Relaxed structures: NbPd12Al3

The amount of Zn in NbPd12Al3 was varied, by putting it in place of one Pd atom (site 2 of 5) in cells of 32 and 16 atoms. In each cell the atoms and the lattice relaxed.

NbPd12Al3 (P4/mmm), relaxed in PBEsol (VASP):
{"group": "P4/mmm", "cell": {"a": 3.872, "c": 15.409}, "sites": [["Al", "1b", 0, 0, 0.5], ["Al", "2g", 0, 0, 0.2576], ["Nb", "1a", 0, 0, 0], ["Pd", "1c", 0.5, 0.5, 0], ["Pd", "1d", 0.5, 0.5, 0.5], ["Pd", "2h", 0.5, 0.5, 0.2505], ["Pd", "4i", 0, 0.5, 0.1254], ["Pd", "4i", 0, 0.5, 0.3759]]}

Zn substituting for Pd (site 2 of 5) in NbPd12Al3 (P4/mmm), 4.17% Zn, relaxed in r2SCAN (VASP):
{"group": "I4/mmm", "cell": {"a": 5.551, "c": 30.504}, "sites": [["Al", "4c", 0, 0.5, 0], ["Al", "8g", 0, 0.5, 0.1206], ["Nb", "4d", 0, 0.5, 0.25], ["Pd", "2a", 0, 0, 0], ["Pd", "4e", 0, 0, 0.1231], ["Pd", "4e", 0, 0, 0.2501], ["Pd", "4e", 0, 0, 0.3766], ["Pd", "16m", 0.2472, 0.2472, 0.4403], ["Pd", "16m", 0.2499, 0.2499, 0.1866], ["Zn", "2b", 0, 0, 0.5]]}

Zn substituting for Pd (site 2 of 5) in NbPd12Al3 (P4/mmm), 4.17% Zn, relaxed in PBEsol (VASP):
{"group": "I4/mmm", "cell": {"a": 5.504, "c": 30.396}, "sites": [["Al", "4c", 0, 0.5, 0], ["Al", "8g", 0, 0.5, 0.1211], ["Nb", "4d", 0, 0.5, 0.25], ["Pd", "2a", 0, 0, 0], ["Pd", "4e", 0, 0, 0.1234], ["Pd", "4e", 0, 0, 0.2501], ["Pd", "4e", 0, 0, 0.3764], ["Pd", "16m", 0.2475, 0.2475, 0.4401], ["Pd", "16m", 0.2499, 0.2499, 0.1868], ["Zn", "2b", 0, 0, 0.5]]}

Zn substituting for Pd (site 2 of 5) in NbPd12Al3 (P4/mmm), 8.33% Zn, relaxed in r2SCAN (VASP):
{"group": "P4/mmm", "cell": {"a": 3.946, "c": 14.991}, "sites": [["Al", "1b", 0, 0, 0.5], ["Al", "2g", 0, 0, 0.2591], ["Nb", "1a", 0, 0, 0], ["Pd", "1c", 0.5, 0.5, 0], ["Pd", "2h", 0.5, 0.5, 0.257], ["Pd", "4i", 0, 0.5, 0.1285], ["Pd", "4i", 0, 0.5, 0.386], ["Zn", "1d", 0.5, 0.5, 0.5]]}

Zn substituting for Pd (site 2 of 5) in NbPd12Al3 (P4/mmm), 8.33% Zn, relaxed in PBEsol (VASP):
{"group": "P4/mmm", "cell": {"a": 3.915, "c": 14.936}, "sites": [["Al", "1b", 0, 0, 0.5], ["Al", "2g", 0, 0, 0.2582], ["Nb", "1a", 0, 0, 0], ["Pd", "1c", 0.5, 0.5, 0], ["Pd", "2h", 0.5, 0.5, 0.2565], ["Pd", "4i", 0, 0.5, 0.128], ["Pd", "4i", 0, 0.5, 0.3853], ["Zn", "1d", 0.5, 0.5, 0.5]]}
